Relaxed point defects in Cs2VTaN4 (I-4)

Each is one defect in a periodic cell, named by the atoms that it adds and removes. Nearby atoms may have rearranged, and its site needn't be the most stable one. Unless it was free, the lattice is the bulk crystal's, which may come from another functional.

N in place of one Cs atom (Cs11N25Ta6V6, charge -2, atomic moments summing to 1.3 μB), loosely relaxed in r2SCAN+rVV10:
48
Lattice="-3.0248 -9.0745 4.2795 -9.0745 3.0248 4.2795 -9.0745 -3.0248 -4.2795" pbc="T T T"
Ta -9.102 -5.997 -2.104
Cs -11.644 -3.079 -1.812
Cs -6.533 -3.011 -1.804
N -10.677 -6.171 -1.003
Cs -15.164 -2.925 -0.078
V -12.161 -6.111 0.003
N -8.97 -3.128 -0.004
Cs -9.094 -9.049 0.103
N -18.25 -1.494 0.941
N -12.001 -10.656 0.973
N -12.214 -7.582 1.02
N -5.954 -4.608 1.047
N -12.236 -1.477 1.001
N -12.118 -4.671 1.086
N -6.006 -1.38 1.068
Cs -9.066 -5.529 1.796
Cs -9.079 -0.488 1.781
Ta -12.113 -9.141 2.145
Cs -15.133 -6.014 2.103
Ta -12.086 -3.043 2.112
Ta -6.098 -3.002 2.109
N -13.723 -9.163 3.193
N -7.624 -9.155 3.167
N -16.617 -8.922 3.244
N -4.505 -8.936 3.212
N -16.533 -2.983 3.178
N -4.533 -3.009 3.228
N -10.537 -2.926 3.248
N -10.537 -9.004 3.253
N -13.608 -3.093 3.277
N -7.577 -3.012 3.35
Cs -12.02 -6.144 4.248
Cs -12.123 0.076 4.194
V -15.16 -9.075 4.264
V -9.031 -9.029 4.256
Cs -6.116 -6.148 4.272
V -15.097 -3.025 4.257
V -9.087 -2.966 4.315
N -8.935 -7.533 5.23
N -14.977 -7.628 5.293
N -15.193 -4.502 5.253
N -9.182 -4.423 5.34
N -9.064 -1.531 5.376
Ta -15.118 -6.051 6.369
Ta -9.082 -6.013 6.391
Cs -12.106 -2.994 6.387
N -10.667 -6.161 7.449
V -12.112 -6.071 8.493

N in place of one Cs atom (Cs11N25Ta6V6, charge -4), loosely relaxed in r2SCAN+rVV10:
48
Lattice="-3.0248 -9.0745 4.2795 -9.0745 3.0248 4.2795 -9.0745 -3.0248 -4.2795" pbc="T T T"
Ta -9.085 -5.956 -2.05
Cs -11.517 -3.106 -1.692
Cs -6.685 -3.01 -1.685
N -10.654 -6.203 -0.939
N -9.114 -3.054 -0.103
Cs -15.199 -2.87 -0.094
V -12.152 -6.189 0.064
Cs -9.109 -8.994 0.202
N -11.944 -10.668 0.937
N -18.231 -1.49 0.946
N -5.945 -4.591 1.024
N -12.259 -1.479 0.981
N -12.187 -7.675 1.074
N -12.156 -4.74 1.137
N -5.953 -1.37 1.107
Cs -9.093 -0.676 1.633
Cs -9.041 -5.314 1.66
Cs -15.133 -6.001 2.118
Ta -12.039 -3.05 2.079
Ta -6.063 -3.004 2.135
Ta -12.105 -9.234 2.211
N -7.631 -9.154 3.135
N -13.782 -9.146 3.167
N -16.467 -3.023 3.156
N -10.518 -9.003 3.302
N -16.657 -8.858 3.273
N -4.536 -8.9 3.263
N -13.549 -3.103 3.264
N -4.517 -3.114 3.267
N -10.534 -2.887 3.281
N -7.561 -2.963 3.361
Cs -11.954 -6.194 4.202
V -15.04 -3.032 4.246
Cs -12.089 0.085 4.162
V -15.186 -9.052 4.269
V -8.995 -9.016 4.275
Cs -6.113 -6.18 4.312
V -9.083 -2.921 4.344
N -8.877 -7.499 5.215
N -15.134 -4.509 5.248
N -14.926 -7.633 5.327
N -9.187 -4.385 5.361
N -9.091 -1.493 5.414
Ta -15.099 -6.048 6.375
Ta -9.086 -5.989 6.386
Cs -12.088 -3.002 6.397
N -10.696 -6.208 7.377
V -12.104 -6.081 8.476

N in place of one Cs atom (Cs11N25Ta6V6, charge -3, atomic moments summing to 0.6 μB), loosely relaxed in r2SCAN+rVV10:
48
Lattice="-3.0248 -9.0745 4.2795 -9.0745 3.0248 4.2795 -9.0745 -3.0248 -4.2795" pbc="T T T"
Ta -9.08 -5.951 -2.062
Cs -6.589 -3.018 -1.762
Cs -11.513 -3.105 -1.703
N -10.648 -6.188 -0.945
N -9.174 -3.137 -0.263
Cs -15.179 -2.874 -0.095
V -12.128 -6.158 0.073
Cs -9.101 -9.008 0.164
N -11.94 -10.655 0.92
N -18.215 -1.492 0.925
N -12.244 -1.481 0.995
N -12.164 -7.641 1.08
N -5.991 -4.577 1.054
N -5.98 -1.388 1.096
N -12.138 -4.712 1.157
Cs -9.095 -0.596 1.693
Cs -9.046 -5.426 1.755
Cs -15.132 -6.003 2.125
Ta -12.065 -3.04 2.12
Ta -12.109 -9.215 2.187
Ta -6.038 -2.996 2.164
N -7.649 -9.178 3.13
N -13.78 -9.16 3.157
N -16.475 -3.016 3.164
N -10.536 -9.015 3.303
N -16.666 -8.877 3.297
N -4.545 -8.916 3.263
N -13.568 -3.066 3.307
N -4.497 -3.082 3.294
N -7.571 -2.957 3.335
N -10.529 -2.895 3.281
Cs -11.985 -6.182 4.225
Cs -12.082 0.097 4.188
V -15.18 -9.062 4.271
V -9.011 -9.029 4.268
Cs -6.098 -6.185 4.314
V -15.069 -3.017 4.269
V -9.078 -2.923 4.339
N -8.871 -7.518 5.215
N -14.925 -7.63 5.312
N -15.155 -4.498 5.262
N -9.155 -4.393 5.348
N -9.083 -1.496 5.414
Ta -15.113 -6.052 6.374
Ta -9.078 -5.999 6.379
Cs -12.085 -3.002 6.4
N -10.706 -6.194 7.35
V -12.104 -6.076 8.463

N in place of one Cs atom (Cs11N25Ta6V6, charge +1, atomic moments summing to 0.7 μB), loosely relaxed in r2SCAN+rVV10:
48
Lattice="-3.0248 -9.0745 4.2795 -9.0745 3.0248 4.2795 -9.0745 -3.0248 -4.2795" pbc="T T T"
N -9.156 -4.441 -3.163
Ta -9.105 -6.046 -2.078
Cs -12.036 -3.194 -2.086
Cs -6.382 -3.096 -1.847
N -10.652 -6.225 -0.912
N -9.838 -1.349 -0.733
V -12.178 -6.117 0.032
Cs -15.157 -2.996 0.041
V -6.06 -6.099 0.06
V -12.27 -0.033 0.112
N -11.685 -10.577 0.776
N -6.028 -4.599 1.05
N -6.2 -1.398 1.042
N -12.383 -7.585 1.092
N -6.17 -7.519 1.145
N -12.161 -4.668 1.094
N -12.464 -1.442 1.121
Cs -9.104 -5.712 1.9
Ta -11.881 -9.195 2.039
Cs -15.143 -6.021 2.092
Ta -6.108 -3 2.129
Cs -9.023 -0.233 2.124
Ta -12.152 -3.069 2.171
N -10.302 -8.876 3.015
N -16.54 -8.92 3.177
N -16.547 -3.069 3.224
N -10.547 -2.938 3.22
N -4.495 -2.946 3.186
N -7.449 -9.399 3.319
N -13.62 -9.492 3.368
N -13.606 -3.195 3.385
N -7.59 -3.077 3.359
V -8.951 -9.083 4.223
Cs -12.015 -6.078 4.232
Cs -6.074 -6.073 4.161
V -8.959 2.951 4.222
Cs -17.985 -6.049 4.263
V -9.116 -3.017 4.306
Cs -12.136 -0.089 4.271
N -14.862 -7.638 5.245
N -8.752 -7.569 5.162
N -9.274 -4.482 5.342
N -9.096 -1.534 5.331
Ta -9.053 -6.1 6.345
Ta -15.03 -6.104 6.442
Cs -12.064 -3.043 6.431
N -10.581 -6.459 7.448
N -13.456 -5.958 7.507

N in place of one Ta atom (Cs12N25Ta5V6, charge +2, atomic moments summing to 1.4 μB), loosely relaxed in r2SCAN+rVV10:
48
Lattice="-3.0248 -9.0745 4.2795 -9.0745 3.0248 4.2795 -9.0745 -3.0248 -4.2795" pbc="T T T"
N -9.167 -4.266 -3.049
Cs -12.233 -3.121 -2.153
Ta -9.129 -5.994 -2.081
N -10.651 -6.253 -0.869
Cs -9.005 -2.859 -0.068
Cs -9.209 -9.027 0.089
Cs -15.157 -3.078 0.055
V -12.124 -11.873 0.187
V -12.121 -6.31 0.171
N -11.897 -1.537 0.814
N -6.134 -1.427 0.948
N -6.042 -4.588 1.034
N -12.104 -4.815 1.175
N -12.11 -10.27 1.287
N -12.135 -7.9 1.277
N -12.115 -9.076 2.133
Cs -8.98 -5.936 2.129
Ta -12.058 -3.064 2.063
Ta -6.037 -3.005 2.138
Cs -15.027 -0.022 2.094
Cs -15.232 -6.032 2.19
Cs -9.07 0.071 2.235
N -13.297 -9.064 2.99
N -10.897 -9.125 3.024
N -16.425 -9.118 3.118
N -7.78 -9.094 3.084
N -13.65 -2.918 3.144
N -16.585 -3.035 3.237
N -10.542 -3.029 3.246
N -4.476 -3.137 3.329
N -7.607 -3.015 3.261
N -19.684 -8.957 3.437
N -4.52 -8.924 3.391
V -14.891 -9.107 4.102
V -9.285 -9.062 4.123
Cs -12.082 -6.153 4.15
Cs -5.955 -6.023 4.339
V -15.094 -3.017 4.252
V -9.078 -2.987 4.299
Cs -12.099 -0.095 4.296
N -9.277 -7.593 5.211
N -9.093 -1.433 5.249
N -14.915 -7.676 5.251
N -15.039 -4.531 5.276
N -9.083 -4.444 5.405
Cs -12.107 -3.093 6.318
Ta -15.111 -6.071 6.412
Ta -9.083 -6.052 6.445

N in place of one Ta atom (Cs12N25Ta5V6, charge +4), loosely relaxed in r2SCAN+rVV10:
48
Lattice="-3.0248 -9.0745 4.2795 -9.0745 3.0248 4.2795 -9.0745 -3.0248 -4.2795" pbc="T T T"
N -9.143 -4.267 -3.059
Cs -12.216 -3.139 -2.152
Ta -9.118 -5.989 -2.075
N -10.667 -6.242 -0.887
Cs -9.012 -2.874 -0.06
Cs -9.181 -9.02 0.059
Cs -15.144 -3.076 0.068
V -12.124 -11.873 0.187
V -12.13 -6.315 0.162
N -11.893 -1.527 0.829
N -6.141 -1.416 0.932
N -6.051 -4.587 1.031
N -12.124 -4.815 1.16
N -12.116 -10.249 1.279
N -12.16 -7.907 1.263
N -12.11 -9.072 2.132
Cs -8.976 -5.928 2.126
Ta -12.043 -3.068 2.068
Ta -6.033 -2.999 2.132
Cs -15.014 -0.031 2.09
Cs -15.228 -6.03 2.201
Cs -9.068 0.08 2.246
N -10.934 -9.131 3.009
N -13.266 -9.05 3.001
N -16.413 -9.131 3.13
N -7.807 -9.076 3.074
N -13.64 -2.954 3.147
N -16.577 -3.031 3.243
N -4.478 -3.138 3.322
N -10.528 -3.032 3.25
N -7.601 -3.008 3.259
N -19.685 -8.948 3.431
N -4.515 -8.94 3.395
V -14.893 -9.108 4.109
V -9.294 -9.054 4.117
Cs -12.078 -6.124 4.17
Cs -5.957 -6.022 4.309
V -15.094 -3.027 4.256
V -9.075 -2.995 4.304
Cs -12.09 -0.072 4.3
N -9.303 -7.589 5.202
N -14.931 -7.673 5.256
N -15.054 -4.534 5.288
N -9.115 -1.449 5.278
N -9.072 -4.461 5.396
Cs -12.108 -3.114 6.332
Ta -15.108 -6.078 6.421
Ta -9.079 -6.054 6.456

N in place of one Ta atom (Cs12N25Ta5V6, charge -2), loosely relaxed in r2SCAN+rVV10:
48
Lattice="-3.0248 -9.0745 4.2795 -9.0745 3.0248 4.2795 -9.0745 -3.0248 -4.2795" pbc="T T T"
N -9.088 -4.178 -2.948
Cs -12.208 -3.097 -2.182
Ta -9.067 -5.896 -2.098
Cs -5.99 -3.004 -2.09
N -10.584 -6.02 -0.907
Cs -9.107 -2.307 -0.338
V -12.112 -6.197 -0.013
V -12.19 -0.136 0.038
V -12.126 -11.893 0.092
Cs -15.065 -3.03 0.081
Cs -9.197 -8.979 0.251
N -12.175 -7.96 0.523
N -12.1 -10.205 0.821
N -12.06 -1.823 0.841
N -6.046 -4.651 1.107
N -6.102 -1.476 1.102
N -12.113 -9.004 1.299
N -12.147 -4.982 1.323
Cs -8.977 -5.772 2.119
Ta -12.068 -3.207 2.137
Ta -6.07 -3.029 2.167
Cs -15.298 -6.071 2.264
Cs -9.024 0.116 2.352
N -14.071 -9.127 3.124
N -10.273 -9.118 3.224
N -16.524 -3.053 3.197
N -4.444 -2.913 3.224
N -7.493 -9.089 3.278
N -10.498 -3.031 3.253
N -13.627 -2.928 3.251
N -4.51 -8.982 3.404
N -7.572 -3.024 3.384
N -16.84 -9.033 3.475
Cs -12.133 -6.923 3.726
V -9.012 -9.034 4.291
V -15.087 -3.052 4.275
V -9.076 -2.897 4.342
Cs -12.115 -0.157 4.311
Cs -6.012 -6.121 4.426
N -15.058 -4.593 5.205
N -9.118 -1.275 5.158
N -9.13 -7.447 5.289
N -14.927 -7.813 5.549
N -9.085 -4.235 5.545
Cs -12.129 -3.321 6.161
Ta -15.052 -6.12 6.419
Ta -9.162 -5.95 6.469
N -10.753 -6.025 7.585

N in place of one Ta atom (Cs12N25Ta5V6, charge +1, atomic moments summing to 0.7 μB), loosely relaxed in r2SCAN+rVV10:
48
Lattice="-3.0248 -9.0745 4.2795 -9.0745 3.0248 4.2795 -9.0745 -3.0248 -4.2795" pbc="T T T"
N -9.166 -4.262 -3.025
Cs -12.254 -3.118 -2.175
Ta -9.131 -5.99 -2.066
N -10.651 -6.253 -0.87
Cs -9.024 -2.821 -0.104
Cs -9.27 -9.01 0.144
Cs -15.143 -3.09 0.07
V -12.123 -11.854 0.213
V -12.122 -6.328 0.184
N -11.879 -1.554 0.807
N -6.159 -1.434 0.933
N -6.043 -4.583 1.03
N -12.111 -4.815 1.176
N -12.163 -10.277 1.267
N -12.109 -7.886 1.287
N -12.121 -9.079 2.132
Cs -8.916 -5.898 2.143
Ta -12.048 -3.073 2.058
Ta -6.036 -3.001 2.134
Cs -14.986 -0.017 2.078
Cs -15.271 -6.056 2.24
Cs -9.061 0.103 2.252
N -13.338 -9.07 2.962
N -10.877 -9.122 3.028
N -16.425 -9.147 3.099
N -7.772 -9.086 3.077
N -13.648 -2.898 3.132
N -16.577 -3.036 3.236
N -4.479 -3.15 3.334
N -10.54 -3.024 3.25
N -7.604 -3.001 3.259
N -19.69 -8.939 3.444
N -4.541 -8.93 3.404
V -14.865 -9.116 4.087
V -9.326 -9.058 4.091
Cs -12.071 -6.217 4.09
V -15.083 -3.016 4.249
V -9.074 -2.978 4.304
Cs -12.09 -0.103 4.312
Cs -5.889 -6.022 4.387
N -14.921 -7.679 5.237
N -9.295 -7.582 5.215
N -9.1 -1.416 5.241
N -15.022 -4.528 5.266
N -9.078 -4.428 5.409
Cs -12.103 -3.166 6.305
Ta -15.112 -6.075 6.414
Ta -9.084 -6.053 6.446

N in place of one Ta atom (Cs12N25Ta5V6, charge -1, atomic moments summing to 0.7 μB), loosely relaxed in r2SCAN+rVV10:
48
Lattice="-3.0248 -9.0745 4.2795 -9.0745 3.0248 4.2795 -9.0745 -3.0248 -4.2795" pbc="T T T"
N -9.08 -4.238 -2.976
Cs -12.244 -3.063 -2.191
Ta -9.064 -5.934 -2.07
N -10.585 -6.04 -0.868
Cs -9.094 -2.409 -0.314
V -12.114 -6.148 0.008
V -12.14 -0.117 -0.004
V -12.129 -11.982 0.082
Cs -15.099 -3.02 0.085
Cs -9.157 -8.996 0.24
N -12.195 -7.953 0.621
N -12.115 -10.254 0.875
N -12.031 -1.783 0.857
N -6.037 -4.634 1.121
N -6.119 -1.47 1.077
N -12.125 -9.058 1.203
N -12.152 -4.942 1.313
Cs -8.975 -5.788 2.108
Ta -12.064 -3.161 2.147
Ta -6.063 -3.008 2.165
Cs -15.024 0.012 2.173
Cs -15.283 -6.071 2.256
Cs -9.052 0.042 2.32
N -13.957 -9.115 3.145
N -10.375 -9.113 3.213
N -7.556 -9.062 3.218
N -16.532 -3.057 3.236
N -4.419 -2.904 3.22
N -10.495 -3 3.26
N -13.62 -2.893 3.262
N -16.756 -9.09 3.352
N -4.516 -9.048 3.411
N -7.561 -3.012 3.386
Cs -12.122 -6.775 3.876
V -9.076 -9.033 4.241
V -15.075 -3.033 4.292
V -9.067 -2.917 4.344
Cs -12.101 -0.095 4.332
Cs -6.074 -6.086 4.41
N -9.178 -7.452 5.243
N -15.017 -4.563 5.232
N -9.102 -1.325 5.222
N -14.97 -7.761 5.483
N -9.098 -4.275 5.514
Cs -12.119 -3.285 6.201
Ta -15.07 -6.107 6.412
Ta -9.16 -5.978 6.442
N -10.735 -6.044 7.61

N in place of one Ta atom (Cs12N25Ta5V6, charge -3, atomic moments summing to 0.8 μB), loosely relaxed in r2SCAN+rVV10:
48
Lattice="-3.0248 -9.0745 4.2795 -9.0745 3.0248 4.2795 -9.0745 -3.0248 -4.2795" pbc="T T T"
N -9.076 -4.147 -2.92
Cs -12.187 -3.139 -2.182
Ta -9.06 -5.883 -2.089
Cs -5.998 -2.995 -2.098
N -10.552 -6.012 -0.906
Cs -9.11 -2.278 -0.363
V -12.115 -6.21 -0.003
V -12.202 -0.149 0.038
V -12.127 -11.881 0.106
Cs -15.085 -3.029 0.061
Cs -9.236 -8.976 0.27
N -12.163 -7.931 0.521
N -12.12 -10.21 0.767
N -12.089 -1.846 0.828
N -6.05 -4.653 1.114
N -6.138 -1.469 1.101
N -12.119 -9.004 1.288
N -12.158 -4.998 1.357
Cs -8.977 -5.768 2.138
Ta -12.067 -3.218 2.14
Ta -6.071 -3.023 2.176
Cs -15.325 -6.082 2.272
Cs -9.017 0.178 2.385
N -14.088 -9.149 3.119
N -10.263 -9.088 3.218
N -16.504 -3.054 3.19
N -10.483 -3.024 3.236
N -4.433 -2.877 3.176
N -7.49 -9.138 3.281
N -13.609 -2.921 3.275
N -4.505 -9.015 3.367
N -7.552 -3.031 3.42
N -16.856 -9.011 3.498
Cs -12.145 -6.959 3.684
V -9.01 -9.034 4.297
V -15.082 -3.054 4.285
V -9.076 -2.883 4.348
Cs -12.113 -0.163 4.312
Cs -5.973 -6.135 4.441
N -9.125 -1.255 5.142
N -15.069 -4.596 5.208
N -9.094 -7.442 5.282
N -14.909 -7.832 5.536
N -9.109 -4.213 5.557
Cs -12.128 -3.336 6.178
Ta -15.049 -6.138 6.421
Ta -9.166 -5.942 6.473
N -10.742 -6.051 7.563

N in place of one V atom (Cs12N25Ta6V5, charge +2, atomic moments summing to 1.4 μB), loosely relaxed in r2SCAN+rVV10:
48
Lattice="-3.0248 -9.0745 4.2795 -9.0745 3.0248 4.2795 -9.0745 -3.0248 -4.2795" pbc="T T T"
Ta -9.04 -5.818 -2.279
Cs -12.05 -3.067 -2.177
Cs -6.054 -2.998 -2.162
N -10.613 -5.908 -1.151
Cs -8.941 -8.928 -0.002
V -12.047 -6.102 -0.043
Cs -15.027 -3.033 -0.025
N -0.007 -0.009 0.001
Cs -9.05 -2.965 0.075
N -12.111 -10.916 0.837
N -11.994 -7.68 0.878
N -18.129 -1.193 0.851
N -6.061 -4.591 1.044
N -12.062 -1.491 0.962
N -12.069 -4.697 1.093
N -6.091 -1.412 1.072
Ta -12.075 -9.28 1.963
Cs -15.11 -6.044 2.116
Cs -9.081 -6.027 2.137
Ta -12.084 -3.049 2.125
Cs -3.073 -6.16 2.183
Ta -6.063 -3.02 2.167
Cs -9.097 0.033 2.202
N -10.511 -9.191 3.129
N -13.694 -9.143 3.062
N -16.592 -2.971 3.2
N -13.662 -3.032 3.238
N -16.711 -9.047 3.337
N -7.609 -3.096 3.343
N -10.523 -3.022 3.254
N -4.471 -3.023 3.252
N -7.502 -9.034 3.356
Cs -12.115 -6.153 4.147
V -15.116 -9.071 4.246
V -9.09 -9.045 4.282
Cs -6.191 -6.008 4.342
V -15.13 -3.043 4.287
Cs -12.171 -0.109 4.302
V -9.105 -2.994 4.352
N -9.082 -1.401 5.234
N -9.27 -7.538 5.342
N -14.991 -7.621 5.365
N -15.058 -4.52 5.379
N -9.212 -4.412 5.5
Ta -14.935 -6.061 6.558
Ta -9.291 -6.018 6.58
N -13.314 -6.064 7.696
N -10.913 -6.034 7.723

N in place of one V atom (Cs12N25Ta6V5, charge -2), loosely relaxed in r2SCAN+rVV10:
48
Lattice="-3.0248 -9.0745 4.2795 -9.0745 3.0248 4.2795 -9.0745 -3.0248 -4.2795" pbc="T T T"
Cs -11.723 -2.996 -2.325
Cs -6.317 -2.831 -2.285
N -10.585 -5.841 -1.234
Cs -14.883 -3.003 -0.153
V -11.988 -6.028 -0.102
Cs -9.01 -3.009 0.046
V -6.01 0.051 0.109
N -18.162 -1.508 0.57
N -11.85 -7.518 0.839
N -12.009 -1.493 0.93
N -12.019 -4.618 1.034
N -6.013 -4.603 1.009
N -6.142 -1.453 1.14
N -12.134 -10.51 1.345
Ta -18.086 -2.871 1.931
Cs -15.064 -5.895 2.068
Ta -12.053 -3.024 2.097
Cs -9.112 -0.054 2.134
Ta -12.097 -8.928 2.212
Cs -9.066 -6.04 2.205
Ta -6.059 -3.07 2.187
Ta -5.939 -9.091 2.269
Cs -3.114 -6.296 2.518
N -16.536 -2.944 3.13
N -13.836 -8.736 3.197
N -13.617 -3.058 3.238
N -10.464 -3.006 3.174
N -4.458 -3.037 3.246
N -10.473 -8.944 3.337
N -16.806 -9.02 3.415
N -7.55 -3.262 3.398
N -7.452 -8.977 3.462
N -9.134 2.345 3.771
Cs -18.04 -5.86 4.22
V -15.104 -3.042 4.249
V -15.216 -8.995 4.304
Cs -12.142 -6.004 4.263
V -9.093 -3.054 4.34
Cs -12.243 -0.178 4.288
Cs -6.282 -6.034 4.537
N -15.099 -4.55 5.289
N -9.025 -1.532 5.266
N -9.053 -7.567 5.432
N -15.275 -7.661 5.508
N -9.314 -4.454 5.468
Ta -9.318 -6.036 6.581
N -13.355 -6.338 7.515
N -10.994 -6.306 7.478

N in place of one V atom (Cs12N25Ta6V5, charge +1, atomic moments summing to 0.7 μB), loosely relaxed in r2SCAN+rVV10:
48
Lattice="-3.0248 -9.0745 4.2795 -9.0745 3.0248 4.2795 -9.0745 -3.0248 -4.2795" pbc="T T T"
Ta -9.048 -5.818 -2.286
Cs -12.041 -3.08 -2.194
N -10.615 -5.9 -1.153
N -7.524 -5.993 -1.082
V -12.042 -6.099 -0.047
Cs -3.106 -3.155 0.036
Cs -15.024 -3.035 -0.028
N -0.004 -0.001 -0.002
Cs -9.055 -2.968 0.086
N -12.101 -10.912 0.843
N -18.133 -1.188 0.846
N -11.982 -7.687 0.869
N -6.057 -4.589 1.037
N -12.066 -1.501 0.958
N -12.066 -4.709 1.107
N -6.104 -1.414 1.076
Ta -12.08 -9.284 1.96
Cs -15.11 -6.018 2.121
Cs -9.059 -5.999 2.135
Ta -12.086 -3.057 2.127
Cs -15.146 0.03 2.094
Ta -6.067 -3.026 2.168
Cs -9.105 0.045 2.215
Ta -5.853 -9.084 2.286
N -10.51 -9.188 3.126
N -13.692 -9.147 3.065
N -13.665 -3.03 3.236
N -16.708 -9.046 3.336
N -7.604 -3.111 3.349
N -10.523 -3.018 3.256
N -4.472 -3.019 3.254
N -7.506 -9.038 3.357
V -15.12 -9.071 4.248
Cs -12.118 -6.163 4.152
V -9.094 -9.046 4.279
Cs -6.202 -6.016 4.341
Cs -17.998 -5.909 4.268
V -15.131 -3.041 4.283
V -9.101 -2.989 4.354
N -9.071 -1.395 5.225
N -9.268 -7.539 5.349
N -14.992 -7.625 5.37
N -15.055 -4.519 5.38
N -9.213 -4.406 5.51
Cs -12.154 -3.138 6.455
Ta -9.296 -6.017 6.582
N -13.319 -6.061 7.692
N -10.902 -6.033 7.729

N in place of one V atom (Cs12N25Ta6V5, charge -1, atomic moments summing to 0.7 μB), loosely relaxed in r2SCAN+rVV10:
48
Lattice="-3.0248 -9.0745 4.2795 -9.0745 3.0248 4.2795 -9.0745 -3.0248 -4.2795" pbc="T T T"
Cs -11.763 -3.002 -2.285
Cs -6.272 -2.862 -2.271
N -10.576 -5.841 -1.221
V -11.991 -6.027 -0.093
Cs -14.912 -3.018 -0.127
Cs -8.979 -8.922 -0.04
Cs -3.161 -3.185 0.022
Cs -9.012 -3.046 0.042
V -6 0.031 0.099
N -18.153 -1.494 0.57
N -11.842 -7.503 0.862
N -12.039 -1.473 0.934
N -12.04 -4.603 1.031
N -6.03 -4.597 1.008
N -6.123 -1.444 1.15
N -12.131 -10.502 1.325
Ta -18.092 -2.891 1.935
Cs -15.088 -5.908 2.079
Ta -12.064 -3.016 2.096
Cs -9.117 -0.087 2.1
Ta -12.09 -8.937 2.213
Cs -9.052 -6.04 2.207
Ta -6.058 -3.071 2.189
Ta -5.931 -9.1 2.262
Cs -3.099 -6.24 2.462
N -16.55 -2.955 3.135
N -13.838 -8.77 3.191
N -4.457 -3.059 3.249
N -13.625 -3.046 3.249
N -10.471 -2.994 3.176
N -10.457 -8.979 3.34
N -16.806 -8.996 3.398
N -7.456 -9.004 3.447
N -7.565 -3.228 3.393
N -9.119 2.373 3.795
Cs -12.148 -5.998 4.246
V -15.221 -8.997 4.286
V -9.104 -3.061 4.335
V -15.109 -3.042 4.256
Cs -6.236 -6.006 4.48
N -15.084 -4.528 5.331
N -9.042 -1.547 5.298
N -9.059 -7.564 5.431
N -9.32 -4.47 5.441
N -15.253 -7.619 5.47
Ta -9.311 -6.052 6.557
N -13.327 -6.33 7.528
N -10.991 -6.283 7.512

Ta in place of one N atom (Cs12N23Ta7V6, charge +2, atomic moments summing to 1.6 μB), loosely relaxed in r2SCAN+rVV10:
48
Lattice="-3.0248 -9.0745 4.2795 -9.0745 3.0248 4.2795 -9.0745 -3.0248 -4.2795" pbc="T T T"
Ta -10.104 -2.202 -3.049
N -9.349 -3.969 -2.786
Ta -9.204 -5.882 -2.081
Cs -12.679 -3.21 -1.807
N -7.612 -6.031 -1.022
N -10.68 -6.111 -0.915
V -6.13 -6.032 0.023
V -12.197 -6.005 0.052
Cs -15.376 -3.112 0.248
Cs -9.132 -3.227 0.271
N -5.964 -1.418 1.008
N -12.296 -7.432 1.134
N -6.181 -4.601 1.082
N -12.222 -4.537 1.06
N -12.145 -1.379 1.062
Cs -8.924 -0.173 1.906
Cs -9.053 -6.168 2.11
Cs -3.043 -5.937 2.144
Ta -6.108 -2.975 2.127
Cs -15.155 0.013 2.09
Ta -12.171 -2.958 2.174
Ta -12.065 -8.902 2.289
Cs -15.122 -6.002 2.278
N -13.674 -9.85 2.866
N -7.555 -9.382 2.96
N -10.424 -9.031 3.232
N -16.452 -8.919 3.248
N -4.548 -3.002 3.245
N -7.679 -2.836 3.243
N -10.597 -2.998 3.287
N -13.754 -2.914 3.252
N -4.675 -8.535 3.672
V -9.027 2.431 3.774
V -14.96 -9.129 4.189
V -8.89 -9.088 4.163
Cs -18.143 -6.071 4.241
Cs -11.938 -5.861 4.231
Cs -6.136 -5.753 4.157
Cs -12.165 -0.014 4.221
V -9.123 -2.885 4.309
N -14.558 -7.619 5.147
N -8.694 -7.541 5.064
N -9.201 -1.314 5.234
N -15.124 -4.526 5.305
N -9.038 -4.359 5.364
Ta -8.877 -6.04 6.308
Ta -14.951 -6.079 6.393
N -10.447 -6.326 7.353

Ta in place of one N atom (Cs12N23Ta7V6, charge +4), loosely relaxed in r2SCAN+rVV10:
48
Lattice="-3.0248 -9.0745 4.2795 -9.0745 3.0248 4.2795 -9.0745 -3.0248 -4.2795" pbc="T T T"
Ta -10.161 -2.234 -3.051
N -9.289 -3.973 -2.851
Ta -9.185 -5.908 -2.059
Cs -6.049 -2.994 -2.149
Cs -12.67 -3.245 -1.824
N -7.602 -6.043 -1.004
N -10.692 -6.08 -0.935
V -6.107 -6.019 0.02
V -12.197 -6.006 0.055
Cs -9.114 -3.237 0.271
Cs -15.328 -3.098 0.27
N -12.084 -1.399 1.013
N -5.966 -1.395 1.019
N -12.258 -7.455 1.127
N -6.159 -4.584 1.072
N -12.215 -4.548 1.071
Cs -8.914 -0.185 1.903
Cs -9.06 -6.171 2.119
Cs -3.039 -5.936 2.126
Ta -6.107 -2.966 2.129
Ta -12.04 -8.946 2.23
Ta -12.153 -2.961 2.169
Cs -15.121 -6.004 2.253
N -13.677 -9.87 2.78
N -7.585 -9.299 2.991
N -13.742 -2.885 3.233
N -7.694 -2.845 3.232
N -16.481 -8.958 3.278
N -10.47 -9.011 3.279
N -10.589 -3.003 3.299
N -4.56 -2.99 3.266
N -4.582 -8.691 3.611
V -9.024 2.419 3.845
Cs -6.148 -5.767 4.129
V -14.965 -9.15 4.165
V -8.926 -9.059 4.197
Cs -18.15 -6.053 4.229
Cs -11.95 -5.851 4.224
Cs -12.184 -0.035 4.23
V -9.115 -2.884 4.306
N -8.768 -7.518 5.138
N -14.605 -7.623 5.159
N -9.182 -1.267 5.205
N -15.084 -4.512 5.311
N -9.014 -4.348 5.39
Ta -15.01 -6.086 6.35
Ta -8.91 -6.014 6.339
N -10.541 -6.232 7.419
